Relaxed point defects in MgNaGeSe3 (C2/m)

Each is one defect in a periodic cell, named by the atoms that it adds and removes. Nearby atoms may have rearranged, and its site needn't be the most stable one. Unless it was free, the lattice is the bulk crystal's, which may come from another functional.

One interstitial Ge atom (Ge9Mg8Na8Se24, charge -1, atomic moments summing to 0.5 μB), loosely relaxed in r2SCAN+rVV10:
49
Lattice="-5.5403 5.7911 7.5003 -5.5403 -5.7911 7.5003 7.7187 5.7911 7.4828" pbc="T T T"
Ge 0.058 0.001 1.1
Na -1.053 2.021 3.718
Se -3.381 -1.95 5.693
Se 0.087 0 5.689
Se -3.389 1.936 5.687
Se 0.014 3.795 5.751
Se 3.26 2.149 5.99
Ge -2.185 -0.003 6.325
Mg -2.292 3.767 7.23
Mg 1.102 1.991 7.547
Mg 4.478 3.873 7.579
Ge -2.148 -0.003 8.7
Ge 1.129 5.789 8.825
Ge -1.296 5.757 8.862
Se -4.423 -3.733 9.076
Se -1.121 2.14 9.106
Se -4.42 3.739 9.082
Se 2.332 3.791 9.238
Se -4.456 -0.011 9.263
Se 5.515 5.79 9.272
Se -2.111 5.849 10.988
Na -3.26 -2.112 11.239
Na 3.306 1.983 11.173
Na -3.291 2.08 11.238
Na -6.587 3.767 11.224
Na 0.026 3.794 11.214
Na 0.047 7.815 11.207
Se -8.845 -0.004 13.054
Se -2.131 -0.003 13.227
Se 1.029 2.015 13.237
Se 1.142 5.793 13.209
Se 1.035 9.559 13.245
Se -5.53 1.984 13.257
Se -2.264 3.647 13.458
Ge -1.208 5.795 13.641
Ge -4.394 -0.007 13.927
Mg -7.826 2.011 14.752
Mg 2.156 3.889 14.938
Mg -4.431 3.8 15.026
Mg 2.158 7.686 14.951
Mg -1.067 1.915 15.068
Ge -1.124 5.79 16.038
Se -6.646 3.657 16.6
Se -3.212 2.004 16.725
Se 0.052 3.829 16.689
Se 0.056 7.747 16.698
Se -3.411 5.787 16.752
Na -2.227 3.809 18.669
Ge -3.388 5.79 21.224

One interstitial Ge atom (Ge9Mg8Na8Se24, charge -3, atomic moments summing to 0.7 μB), loosely relaxed in r2SCAN+rVV10:
49
Lattice="-5.5403 5.7911 7.5003 -5.5403 -5.7911 7.5003 7.7187 5.7911 7.4828" pbc="T T T"
Ge 0.015 0.004 1.063
Na -1.072 1.971 3.727
Se 0.089 0.016 5.75
Se -3.359 1.866 5.708
Se -0.002 3.826 5.657
Se -3.308 -1.946 5.76
Se 3.147 2.226 6.093
Ge -2.131 -0.015 6.605
Mg -2.348 3.819 7.028
Mg -5.514 1.817 7.527
Mg 1.06 2.058 7.617
Mg 4.486 3.833 7.595
Ge 1.125 5.767 8.783
Ge -1.317 5.545 8.879
Se -4.458 -3.744 9.025
Ge -1.907 0.011 9.05
Se -1.135 2.685 9.049
Se -4.428 3.777 9.065
Se 5.485 5.801 9.245
Se -4.398 -0.048 9.265
Se 2.389 3.843 9.29
Se -2.143 6.058 10.966
Na -3.191 -2.237 11.206
Na -3.265 2.047 11.194
Na 3.316 2.008 11.168
Na -6.611 3.817 11.25
Na 0.105 7.785 11.199
Na 0.034 3.922 11.315
Se -8.898 0.004 12.99
Se -2.095 -0.023 13.21
Se -5.55 1.931 13.188
Se 1.028 2.043 13.212
Se 1.287 5.803 13.243
Se 1.043 9.508 13.247
Se -2.362 3.548 13.466
Ge -1.26 5.792 13.48
Ge -4.37 -0.019 13.872
Mg -7.832 1.903 14.706
Mg 2.183 3.946 14.948
Mg -1.093 1.939 15.041
Mg -4.46 3.785 15.012
Ge -1.187 5.789 15.944
Se -6.636 3.386 16.5
Se -3.213 1.966 16.73
Se 0.019 3.82 16.697
Se 0.059 7.728 16.721
Se -3.5 5.792 16.797
Na -2.229 3.776 18.651
Ge -3.446 5.784 21.184

One interstitial Ge atom (Ge9Mg8Na8Se24, charge -5, atomic moments summing to 0.7 μB), loosely relaxed in r2SCAN+rVV10:
49
Lattice="-5.5403 5.7911 7.5003 -5.5403 -5.7911 7.5003 7.7187 5.7911 7.4828" pbc="T T T"
Ge 0.122 0.013 1.643
Na -0.839 2.114 3.572
Ge -2.477 0.154 4.969
Se -3.436 -1.899 5.949
Se -3.567 2.023 6.057
Se -0.093 3.089 6.064
Ge -0.229 0.233 6.213
Mg 4.35 3.976 7.42
Mg -2.158 3.673 7.663
Mg 1.074 1.906 8.049
Ge -2.323 0.027 8.279
Ge 0.982 5.799 8.393
Se 5.272 5.786 9.029
Se -4.289 -3.522 9.059
Se -4.354 3.559 9.096
Se -4.687 0.01 9.318
Se 2.208 3.915 9.281
Se -1.229 5.797 9.295
Se -1.094 -1.926 9.417
Se -1.117 1.945 9.523
Na -6.544 3.722 11.225
Na -3.319 -1.923 11.252
Na -3.395 2.003 11.288
Na -0.065 3.84 11.298
Na -0.052 7.796 11.264
Na 3.318 2.087 11.479
Se -4.528 5.732 11.71
Se -2.33 0.034 13.236
Se -8.713 0.015 13.318
Se 1.036 1.994 13.334
Se 1.068 5.804 13.28
Se 0.995 9.64 13.321
Ge -4.851 -0.023 13.437
Se -5.58 2.441 13.518
Se -2.287 3.786 13.484
Se -2.274 7.825 13.455
Ge -1.19 5.809 13.967
Mg -1.178 1.852 14.949
Mg 2.15 3.912 15.007
Mg -7.684 2.108 15.092
Mg 2.059 7.708 15.058
Mg -4.498 3.936 15.374
Ge -1.102 5.801 16.341
Se -3.356 1.926 16.737
Se -0.081 3.716 16.768
Se -0.096 7.893 16.779
Se -3.339 5.781 17.101
Na -2.219 3.715 18.965
Ge -3.308 5.799 21.638

One interstitial Se atom (Ge8Mg8Na8Se25, charge +2), loosely relaxed in r2SCAN+rVV10:
49
Lattice="-5.5403 5.7911 7.5003 -5.5403 -5.7911 7.5003 7.7187 5.7911 7.4828" pbc="T T T"
Ge 0.038 -0.001 1.209
Na -1.1 1.969 3.755
Se 0.058 0.001 5.733
Se -0.129 3.797 5.76
Se -3.37 -1.926 5.862
Se -3.336 2.056 5.87
Ge -2.203 0.062 6.375
Mg 1.172 2.042 7.273
Mg -2.321 4.163 7.277
Mg -5.519 1.97 7.518
Mg 4.418 3.889 7.451
Mg -5.52 -1.881 7.586
Ge 1.064 5.781 8.614
Ge -2.248 -0.144 8.735
Se 2.222 3.782 9.09
Se -4.391 -3.781 9.218
Se -1.067 -2.091 9.212
Se -4.306 3.781 9.155
Se -1.209 5.731 9.245
Se 5.463 5.749 9.309
Se -4.503 0.017 9.361
Se -0.928 1.809 9.46
Se 0.766 0.802 10.78
Na 3.384 2.309 11.225
Na -3.362 -2.044 11.259
Na -3.41 2.054 11.289
Na -6.591 3.848 11.276
Na 0.083 3.924 11.297
Na -0.002 7.77 11.253
Se -8.903 0.15 13.08
Se -2.213 0.013 13.171
Se -5.696 1.947 13.208
Se -2.2 7.822 13.243
Se -2.264 3.778 13.287
Se 1.144 5.806 13.28
Se 1.051 9.578 13.279
Se 0.927 2.035 13.469
Ge -4.493 -0.001 13.763
Ge -1.167 5.789 13.831
Mg -4.544 3.689 14.847
Mg -7.806 1.957 15.001
Mg -1.223 1.917 15.064
Ge -0.963 5.819 16.207
Se -3.415 5.704 16.409
Se -3.371 1.999 16.676
Se 0.021 7.864 16.733
Se -0.013 3.76 16.764
Na -2.237 3.69 18.751
Ge -3.409 5.802 21.342

One interstitial Se atom (Ge8Mg8Na8Se25, charge +4), loosely relaxed in r2SCAN+rVV10:
49
Lattice="-5.5403 5.7911 7.5003 -5.5403 -5.7911 7.5003 7.7187 5.7911 7.4828" pbc="T T T"
Ge 0.004 0.015 1.057
Na -1.112 1.913 3.741
Se 0.056 0.01 5.828
Se -0.111 3.74 5.777
Se -3.38 -1.968 5.918
Se -3.379 1.999 5.915
Ge -2.217 0.019 6.431
Mg -2.301 4.061 7.307
Mg 1.133 1.997 7.453
Mg 4.409 3.793 7.509
Mg -5.482 1.795 7.617
Mg -5.456 -1.741 7.669
Ge 1.163 5.797 8.573
Ge -2.3 -0.017 8.793
Se -4.38 -3.796 9.084
Se -4.372 3.814 9.053
Se -1.155 5.782 9.128
Se 5.449 5.788 9.143
Se 2.207 3.783 9.153
Se -1.018 -1.892 9.504
Se -4.528 0.018 9.49
Se -1.004 1.831 9.608
Se -0.023 0.015 11.236
Na 3.431 2.216 11.196
Na -6.641 3.895 11.247
Na -0.018 4.053 11.233
Na -0.028 7.561 11.233
Na -3.457 -2.191 11.267
Na -3.49 2.206 11.263
Se 0.948 1.827 12.875
Se -8.776 0.038 12.995
Se 0.988 9.683 12.961
Se -2.2 -0.012 13.196
Se -5.655 2.052 13.276
Se -2.254 3.779 13.307
Se 1.11 5.779 13.339
Se -2.235 7.806 13.307
Ge -4.562 0.002 13.673
Ge -1.207 5.787 13.896
Mg -7.822 1.805 14.871
Mg -1.176 1.983 15.004
Mg -4.441 3.807 14.97
Ge -1.018 5.786 16.295
Se -3.34 2.016 16.668
Se 0.069 3.728 16.681
Se 0.079 7.831 16.705
Se -3.379 5.797 16.776
Na -2.106 3.603 18.71
Ge -3.284 5.774 21.178

One interstitial Se atom (Ge8Mg8Na8Se25, charge -2), loosely relaxed in r2SCAN+rVV10:
49
Lattice="-5.5403 5.7911 7.5003 -5.5403 -5.7911 7.5003 7.7187 5.7911 7.4828" pbc="T T T"
Ge -0.006 0.007 1.17
Na -1.122 1.909 3.82
Se -3.434 -1.941 5.842
Se 0.068 -0.031 5.782
Se -3.41 1.914 5.808
Se -0.223 3.655 5.775
Ge -2.209 -0.018 6.532
Mg 1.12 1.979 7.38
Mg -2.296 3.904 7.353
Mg -5.482 1.897 7.489
Mg -5.47 -1.907 7.583
Mg 4.532 3.697 7.573
Ge 1.088 5.782 8.106
Se -1.008 2.136 8.946
Ge -2.138 0.005 8.953
Se 2.234 3.837 9.029
Se -1.139 5.763 9.081
Se -4.392 3.793 9.15
Se -4.392 -3.805 9.252
Se -4.525 0.019 9.251
Se 5.484 5.773 9.394
Na -0.105 3.706 11.141
Na 0.036 7.669 11.123
Na 3.223 2.132 11.2
Na -3.287 -1.957 11.275
Na -3.674 2.187 11.304
Na -6.755 3.875 11.34
Se -1.284 0.666 11.434
Ge -4.51 0.008 13.099
Se -8.887 0.028 13.152
Se 1.102 5.754 13.204
Se 1.121 9.479 13.249
Se -5.822 2.136 13.309
Se 1.133 2.141 13.348
Se -2.288 3.77 13.326
Se -2.222 7.796 13.268
Se -1.764 -0.056 13.699
Ge -1.164 5.767 13.834
Mg -7.827 1.928 14.961
Mg -4.519 3.789 14.977
Mg -1.094 2.026 15.098
Ge -1.14 5.78 16.201
Se -3.36 1.951 16.572
Se -6.652 3.646 16.67
Se 0.038 3.8 16.764
Se -3.406 5.8 16.818
Se 0.067 7.743 16.763
Na -2.264 3.68 18.699
Ge -3.442 5.802 21.278

One interstitial Se atom (Ge8Mg8Na8Se25, charge -4), loosely relaxed in r2SCAN+rVV10:
49
Lattice="-5.5403 5.7911 7.5003 -5.5403 -5.7911 7.5003 7.7187 5.7911 7.4828" pbc="T T T"
Ge 0.056 0.044 1.35
Na -1.018 1.936 3.848
Ge -2.215 0.036 5.764
Se -3.572 -2.074 5.871
Se -3.553 2.142 5.867
Se -0.047 3.869 5.924
Se 0.568 0.013 6.439
Mg -2.28 3.899 7.487
Mg 4.436 3.901 7.484
Mg 1.13 2.186 7.636
Ge -2.219 0.045 8.258
Se -4.499 3.667 9.075
Se -1.644 5.84 9.137
Se -4.545 -3.575 9.209
Se -1.197 -1.936 9.217
Se -4.463 0.069 9.168
Se -1.152 2.025 9.16
Se 2.481 3.665 9.193
Se 5.441 5.79 9.257
Ge 1.049 5.766 9.436
Na -0.158 3.777 11.216
Na -0.083 7.851 11.19
Na -3.398 -1.79 11.28
Na 3.189 2.002 11.333
Na -3.544 2.129 11.325
Na -6.92 3.623 11.362
Se -4.653 5.266 11.653
Se -8.853 0.052 13.174
Se -2.187 7.91 13.212
Se 0.949 1.991 13.321
Se 1.023 5.802 13.267
Se 0.962 9.678 13.287
Se -2.312 0.059 13.408
Se -2.131 3.643 13.356
Se -5.593 1.989 13.514
Ge -1.289 5.803 13.847
Ge -4.523 0.026 14.426
Mg 2.07 7.709 14.891
Mg -7.848 1.997 15.042
Mg 2.083 3.926 14.961
Mg -1.083 1.928 15.115
Mg -4.43 3.688 15.25
Ge -1.229 5.804 16.235
Se 0.044 7.758 16.674
Se -3.118 2.124 16.775
Se 0.047 3.87 16.76
Se -3.426 5.805 17.056
Na -2.23 3.839 18.822
Ge -3.369 5.839 21.429

One interstitial Se atom (Ge8Mg8Na8Se25, charge +3, atomic moments summing to 0.7 μB), loosely relaxed in r2SCAN+rVV10:
49
Lattice="-5.5403 5.7911 7.5003 -5.5403 -5.7911 7.5003 7.7187 5.7911 7.4828" pbc="T T T"
Ge 0.007 0.015 1.078
Na -1.112 1.959 3.74
Se 0.05 0.008 5.804
Se -0.118 3.726 5.84
Se -3.376 -1.985 5.902
Se -3.374 2.015 5.897
Ge -2.224 0.018 6.408
Mg -2.293 4.05 7.358
Mg 1.181 1.958 7.476
Mg 4.357 3.833 7.487
Mg -5.464 -1.747 7.628
Mg -5.496 1.814 7.568
Ge 1.09 5.792 8.65
Ge -2.289 -0.016 8.773
Se -4.385 -3.782 9.098
Se -4.38 3.799 9.073
Se 2.201 3.785 9.191
Se -1.221 5.781 9.236
Se 5.451 5.791 9.165
Se -4.53 0.026 9.446
Se -1.003 -1.888 9.475
Se -0.975 1.82 9.576
Se -0.022 0.015 11.235
Na 3.419 2.15 11.177
Na -6.643 3.847 11.245
Na -0.011 4.013 11.236
Na -0.02 7.596 11.231
Na -3.455 -2.127 11.292
Na -3.467 2.145 11.294
Se 0.921 1.811 12.902
Se -8.772 0.036 13.038
Se 0.97 9.69 12.989
Se -2.299 -0.007 13.247
Se 1.182 5.78 13.234
Se -5.659 2.059 13.331
Se -2.243 3.787 13.273
Se -2.226 7.803 13.271
Ge -4.599 -0.001 13.795
Ge -1.129 5.79 13.818
Mg -7.807 1.818 14.917
Mg -1.223 1.951 14.985
Mg -4.392 3.841 14.987
Ge -0.985 5.787 16.173
Se 0.073 3.721 16.622
Se 0.08 7.843 16.644
Se -3.349 2.011 16.698
Se -3.283 5.794 16.724
Na -2.124 3.665 18.68
Ge -3.292 5.773 21.198

One interstitial Se atom (Ge8Mg8Na8Se25, charge +1, atomic moments summing to 0.7 μB), relaxed in r2SCAN+rVV10:
49
Lattice="-5.5403 5.7911 7.5003 -5.5403 -5.7911 7.5003 7.7187 5.7911 7.4828" pbc="T T T"
Ge -0.04 0.03 1.093
Na -1.107 1.978 3.742
Se 0.036 0.004 5.701
Se -0.1 3.816 5.725
Se -3.373 2.022 5.791
Se -3.384 -1.97 5.874
Ge -2.237 0.035 6.333
Mg 1.023 2.031 7.383
Mg -5.487 1.927 7.531
Mg -2.25 3.909 7.463
Mg 4.375 3.856 7.458
Mg -5.487 -1.845 7.613
Ge 1.066 5.776 8.647
Ge -2.197 0.028 8.686
Se -4.413 3.843 9.137
Se 2.222 3.776 9.14
Se -4.42 -3.8 9.189
Se -1.088 -1.994 9.203
Se -1.117 2.078 9.163
Se -4.484 0.045 9.322
Se -1.201 5.778 9.293
Se 5.422 5.779 9.263
Na -3.344 -2.011 11.224
Se 1.298 0.717 11.176
Na -3.341 2.067 11.216
Na 3.616 2.252 11.234
Na -6.568 3.859 11.237
Na -0.061 7.817 11.237
Na 0.041 3.74 11.259
Se -8.8 0.039 13.24
Se -2.196 0.022 13.184
Se -5.668 1.959 13.218
Se 1.111 5.786 13.207
Se -2.307 3.779 13.29
Se -2.297 7.804 13.265
Se 1.033 9.461 13.35
Se 0.922 2.096 13.564
Ge -4.48 0 13.788
Ge -1.186 5.793 13.797
Mg -4.574 3.73 14.866
Mg -7.787 1.94 15.035
Mg -1.27 1.936 15.075
Ge -1.035 5.807 16.162
Se -3.445 5.707 16.491
Se -3.39 2.017 16.69
Se -0.015 3.782 16.738
Se 0.026 7.825 16.692
Na -2.253 3.752 18.75
Ge -3.411 5.78 21.12

One interstitial Se atom (Ge8Mg8Na8Se25, charge -1, atomic moments summing to 0.6 μB), loosely relaxed in r2SCAN+rVV10:
49
Lattice="-5.5403 5.7911 7.5003 -5.5403 -5.7911 7.5003 7.7187 5.7911 7.4828" pbc="T T T"
Ge 0.014 0.011 1.169
Na -1.12 1.926 3.777
Se 0.052 -0.032 5.734
Se -0.132 3.67 5.74
Se -3.418 -1.966 5.816
Se -3.39 1.934 5.787
Ge -2.219 -0.024 6.482
Mg -2.284 3.898 7.349
Mg 1.158 1.934 7.389
Mg -5.497 1.904 7.47
Mg -5.478 -1.912 7.57
Mg 4.512 3.711 7.575
Ge 1.079 5.773 8.338
Ge -2.146 -0.006 8.892
Se -0.984 2.119 8.91
Se -4.388 3.789 9.136
Se 2.237 3.814 9.085
Se -1.167 5.763 9.142
Se -4.381 -3.798 9.243
Se -4.516 0.017 9.256
Se 5.472 5.776 9.32
Na 3.231 2.095 11.211
Na -0.125 3.675 11.164
Na 0.014 7.72 11.16
Na -3.294 -1.95 11.257
Na -3.684 2.188 11.283
Na -6.761 3.868 11.287
Se -1.329 0.693 11.361
Se -8.857 0.024 13.152
Se 1.122 5.754 13.192
Se -5.745 2.13 13.287
Se -2.29 3.772 13.335
Se -2.219 7.791 13.273
Se 1.078 9.532 13.262
Ge -4.529 0.014 13.408
Se 1.104 2.109 13.357
Se -1.939 -0.069 13.595
Ge -1.141 5.764 13.831
Mg -7.822 1.93 14.953
Mg -4.484 3.829 14.994
Mg -1.1 2.012 15.082
Ge -1.125 5.777 16.195
Se -3.348 1.958 16.617
Se -6.634 3.651 16.63
Se 0.06 7.749 16.749
Se 0.03 3.79 16.753
Se -3.402 5.796 16.8
Na -2.266 3.702 18.713
Ge -3.412 5.808 21.29

One interstitial Se atom (Ge8Mg8Na8Se25, charge -3, atomic moments summing to 0.7 μB), loosely relaxed in r2SCAN+rVV10:
49
Lattice="-5.5403 5.7911 7.5003 -5.5403 -5.7911 7.5003 7.7187 5.7911 7.4828" pbc="T T T"
Ge -0.038 0.011 1.188
Na -1.078 1.913 3.831
Se -0.205 3.726 5.69
Se -3.398 -1.924 5.814
Se 0.072 -0.009 5.791
Se -3.397 1.912 5.782
Ge -2.195 -0.001 6.586
Mg -2.272 3.91 7.308
Mg 1.041 2.041 7.372
Mg -5.444 -1.901 7.541
Mg -5.46 1.904 7.486
Mg 4.464 3.67 7.637
Ge 1.093 5.786 8.139
Se -1.047 2.257 8.905
Ge -2.104 0.027 9.029
Se -4.395 3.807 9.142
Se 2.19 3.825 9.1
Se -1.165 5.784 9.06
Se -4.392 -3.799 9.197
Se -4.583 0.016 9.183
Se 5.503 5.789 9.52
Na -0.133 3.646 11.143
Na -0.019 7.73 11.094
Na -3.268 -1.97 11.17
Na -3.542 2.094 11.196
Na 3.228 2.135 11.212
Na -6.674 3.876 11.357
Se -1.389 0.264 11.497
Se -8.933 0.022 13.144
Ge -4.351 -0.002 13.127
Se -5.747 2.082 13.233
Se 1.08 5.783 13.17
Se 1.129 2.163 13.318
Se -2.283 3.776 13.318
Se -2.262 7.817 13.284
Se 1.104 9.458 13.269
Ge -1.175 5.79 13.836
Se -1.661 0.002 13.953
Mg -7.796 1.906 14.876
Mg -4.532 3.768 14.945
Mg -1.101 2.116 15.174
Ge -1.168 5.796 16.21
Se -6.634 3.569 16.531
Se -3.37 1.972 16.619
Se 0.03 3.832 16.791
Se -3.434 5.801 16.821
Se 0.041 7.758 16.777
Na -2.299 3.684 18.716
Ge -3.5 5.803 21.291

One interstitial Se atom (Ge8Mg8Na8Se25, charge -5, atomic moments summing to 0.7 μB), loosely relaxed in r2SCAN+rVV10:
49
Lattice="-5.5403 5.7911 7.5003 -5.5403 -5.7911 7.5003 7.7187 5.7911 7.4828" pbc="T T T"
Ge 0.142 0.019 1.608
Na -1.164 2.102 3.764
Se -3.499 -2.047 5.806
Ge -2.039 0.011 5.771
Se -3.489 2.075 5.793
Se -0.068 3.842 5.969
Se 0.704 0.02 6.604
Mg -2.351 3.847 7.517
Mg 4.462 3.894 7.531
Mg 1.031 2.202 7.768
Ge -2.202 0.02 8.275
Se -4.553 3.473 9.035
Se -4.549 -3.445 9.079
Se -4.469 0.022 9.128
Se -1.69 5.804 9.146
Se -1.195 -1.975 9.249
Se -1.201 2.016 9.25
Se 2.453 3.682 9.238
Se 5.416 5.805 9.224
Ge 1.016 5.799 9.414
Na -0.061 3.747 11.237
Na -0.062 7.86 11.228
Na -3.449 -1.906 11.252
Na -3.491 2.052 11.256
Na -6.764 3.699 11.256
Na 3.259 1.979 11.367
Se -4.736 5.733 11.571
Se -8.838 0.019 13.218
Se -2.148 3.635 13.244
Se 0.963 5.802 13.246
Se -2.154 7.973 13.216
Se 0.99 1.935 13.325
Se 0.988 9.693 13.309
Se -2.339 0.026 13.393
Se -5.607 1.99 13.485
Ge -1.394 5.809 13.827
Ge -4.547 0.019 14.408
Mg 2.085 3.934 14.837
Mg 2.076 7.685 14.798
Mg -7.89 1.979 15.03
Mg -1.073 1.928 15.053
Mg -4.49 3.637 15.282
Ge -1.294 5.811 16.228
Se 0.027 3.891 16.675
Se 0.03 7.728 16.66
Se -3.093 2.127 16.751
Se -3.428 5.801 17.176
Na -2.245 3.84 18.854
Ge -3.321 5.811 21.612

Na in place of one Mg atom (Ge8Mg7Na9Se24, charge -1), loosely relaxed in r2SCAN+rVV10:
48
Lattice="-5.5403 5.7911 7.5003 -5.5403 -5.7911 7.5003 7.7187 5.7911 7.4828" pbc="T T T"
Ge 0.042 0.003 1.172
Na -1.085 2.002 3.742
Se -3.253 -2.03 5.678
Se 0.059 0.015 5.728
Se -3.364 1.997 5.775
Se -0.064 3.793 5.782
Ge -2.24 -0.02 6.306
Na -5.534 -1.922 7.49
Mg 1.089 1.95 7.482
Mg -2.24 3.848 7.485
Mg 4.421 3.85 7.48
Ge -2.222 0.021 8.674
Ge 1.097 5.788 8.663
Se -1.091 -1.999 9.189
Se -1.06 2.027 9.17
Se -4.415 3.747 9.168
Se 2.244 3.788 9.186
Se -4.311 -3.886 9.303
Se -1.188 5.793 9.264
Se 5.465 5.791 9.265
Se -4.449 0.092 9.389
Na -3.362 -1.992 11.239
Na -3.305 2.049 11.245
Na 3.264 2.007 11.234
Na -6.608 3.764 11.222
Na -0.004 3.797 11.233
Na -0.069 7.838 11.219
Se 1.089 5.887 13.074
Se -8.826 0.001 13.202
Se -2.172 0.006 13.201
Se 0.951 1.91 13.167
Se -5.586 2.002 13.289
Se -2.268 3.794 13.279
Se -2.301 7.82 13.298
Se 1.054 9.54 13.29
Ge -4.453 0 13.809
Ge -1.136 5.814 13.794
Mg -7.8 1.959 14.98
Mg -1.104 1.96 14.989
Mg -4.45 3.852 14.986
Mg 2.177 7.688 14.971
Ge -1.124 5.762 16.161
Se -3.316 2.002 16.683
Se -3.423 5.809 16.742
Se 0 7.781 16.683
Se -0.097 3.757 16.787
Na -2.287 3.772 18.74
Ge -3.403 5.797 21.295

Na in place of one Ge atom (Ge7Mg8Na9Se24, charge +1), relaxed in r2SCAN+rVV10:
48
Lattice="-5.5403 5.7911 7.5003 -5.5403 -5.7911 7.5003 7.7187 5.7911 7.4828" pbc="T T T"
Na -1.099 2.146 3.597
Se 0.001 0.004 5.644
Se -3.395 -2 5.672
Se -3.396 2.007 5.668
Se -0.159 3.8 5.817
Ge -2.304 0.006 6.204
Mg 1.082 1.979 7.439
Mg 4.361 3.848 7.476
Mg -2.348 3.661 7.641
Ge -2.099 -0.01 8.576
Ge 1.099 5.792 8.729
Se 5.962 5.8 8.822
Se -4.423 -2.906 9.205
Se -0.944 -1.957 9.17
Se -0.953 1.937 9.183
Se -4.425 2.957 9.203
Se 2.252 3.79 9.227
Se -4.413 -0.079 9.331
Se -1.219 5.794 9.34
Na -3.636 5.778 10.906
Na -6.619 3.655 11.085
Na -0.025 3.759 11.204
Na -0.017 7.825 11.206
Na 3.215 1.89 11.28
Na -3.101 -1.834 11.372
Na -3.148 1.826 11.35
Se 1.075 5.802 13.08
Se 0.947 1.938 13.239
Se -2.357 3.815 13.165
Se -2.361 7.767 13.172
Se 0.949 9.65 13.242
Se -2.252 0.005 13.328
Se -5.693 1.991 13.31
Ge -1.207 5.791 13.741
Ge -4.586 -0.001 13.876
Se -9.17 0.008 13.967
Ge 1.75 0.004 14.337
Mg 2 3.848 14.69
Mg 2.008 7.755 14.72
Mg -4.446 3.812 14.935
Mg -1.176 1.942 14.978
Mg -7.863 2.134 15.11
Ge -1.22 5.794 16.088
Se -0.062 3.824 16.578
Se -0.065 7.763 16.583
Se -3.28 1.999 16.727
Se -3.463 5.79 16.705
Na -2.33 3.904 18.778

Na in place of one Ge atom (Ge7Mg8Na9Se24, charge +3), loosely relaxed in r2SCAN+rVV10:
48
Lattice="-5.5403 5.7911 7.5003 -5.5403 -5.7911 7.5003 7.7187 5.7911 7.4828" pbc="T T T"
Se -0.22 0.015 1.391
Na -1.233 2.2 3.8
Se -0.084 0.003 5.707
Se -3.474 -2.02 5.768
Se -3.473 2.032 5.773
Se -0.064 3.789 5.788
Ge -2.377 0.004 6.278
Mg 4.14 3.666 7.315
Mg -2.227 3.83 7.421
Mg 0.982 1.951 7.53
Ge -2.298 0.002 8.636
Ge 1.095 5.789 8.696
Se -4.412 -3.832 9.192
Se -1.24 -2.039 9.199
Se -1.229 2.036 9.2
Se -4.454 3.834 9.204
Se 2.247 3.794 9.207
Se -1.216 5.789 9.223
Se -4.593 0.014 9.268
Na 3.209 1.971 11.238
Na 0 3.694 11.221
Na -3.399 5.768 11.216
Na -0.021 7.878 11.21
Na -3.393 -1.868 11.276
Na -3.37 1.868 11.271
Na -6.77 3.608 11.292
Se 1.069 5.794 13.118
Se -2.41 3.863 13.156
Se -2.414 7.717 13.155
Se -8.969 -0.005 13.33
Se -2.195 0.002 13.28
Se -5.605 2.009 13.286
Se 0.94 2.004 13.438
Se 0.932 9.583 13.431
Ge -4.504 0.004 13.849
Ge -1.182 5.792 13.782
Mg -1.4 2.126 14.821
Mg -7.768 1.958 14.904
Mg 2.102 3.954 14.944
Mg 2.091 7.635 14.931
Mg -4.561 3.84 15.035
Ge -1.233 5.785 16.138
Se -0.078 3.767 16.608
Se -0.083 7.804 16.605
Se -3.3 1.998 16.711
Se -3.513 5.79 16.753
Na -2.338 3.817 18.738
Ge -3.515 5.792 21.376

Na in place of one Ge atom (Ge7Mg8Na9Se24, charge -1), relaxed in r2SCAN+rVV10:
48
Lattice="-5.5403 5.7911 7.5003 -5.5403 -5.7911 7.5003 7.7187 5.7911 7.4828" pbc="T T T"
Na -1.201 1.911 3.56
Se -3.393 -2.012 5.72
Se 0.012 0.002 5.71
Se -3.393 2.015 5.719
Se -0.102 3.777 5.735
Ge -2.311 0.002 6.255
Mg 4.431 3.897 7.407
Mg 1.053 1.992 7.452
Mg -2.306 3.865 7.492
Ge -2.241 -0.001 8.62
Ge 1.143 5.794 8.643
Se 5.573 5.794 8.924
Se -4.51 -3.927 9.013
Se -4.51 3.924 9.016
Se -1.119 -2.016 9.164
Se -4.54 -0.001 9.205
Se -1.12 2.015 9.165
Se 2.253 3.768 9.161
Se -1.132 5.791 9.285
Na -3.478 5.777 11.029
Na -3.491 -2.03 11.073
Na -3.492 2.023 11.073
Na -6.745 3.883 11.059
Na 0.104 3.591 11.335
Na 0.1 7.99 11.333
Na 3.188 1.819 11.374
Se -2.248 0.001 13.076
Se 1.12 5.794 13.144
Se -5.642 2.013 13.235
Se -2.318 3.804 13.157
Se -2.317 7.783 13.158
Se -9.008 0.002 13.545
Se 1.105 1.87 13.478
Se 1.101 9.713 13.474
Ge -1.15 5.794 13.75
Ge -4.506 0 13.767
Mg -1.11 1.899 14.907
Ge 2.122 -0.001 14.952
Mg -7.846 1.927 14.991
Mg -4.489 3.802 14.952
Mg 2.139 3.798 14.961
Mg 2.138 7.787 14.959
Ge -1.173 5.792 16.114
Se -3.289 2.03 16.662
Se -0.066 3.8 16.667
Se -3.472 5.793 16.681
Se -0.065 7.784 16.664
Na -2.35 3.976 18.876
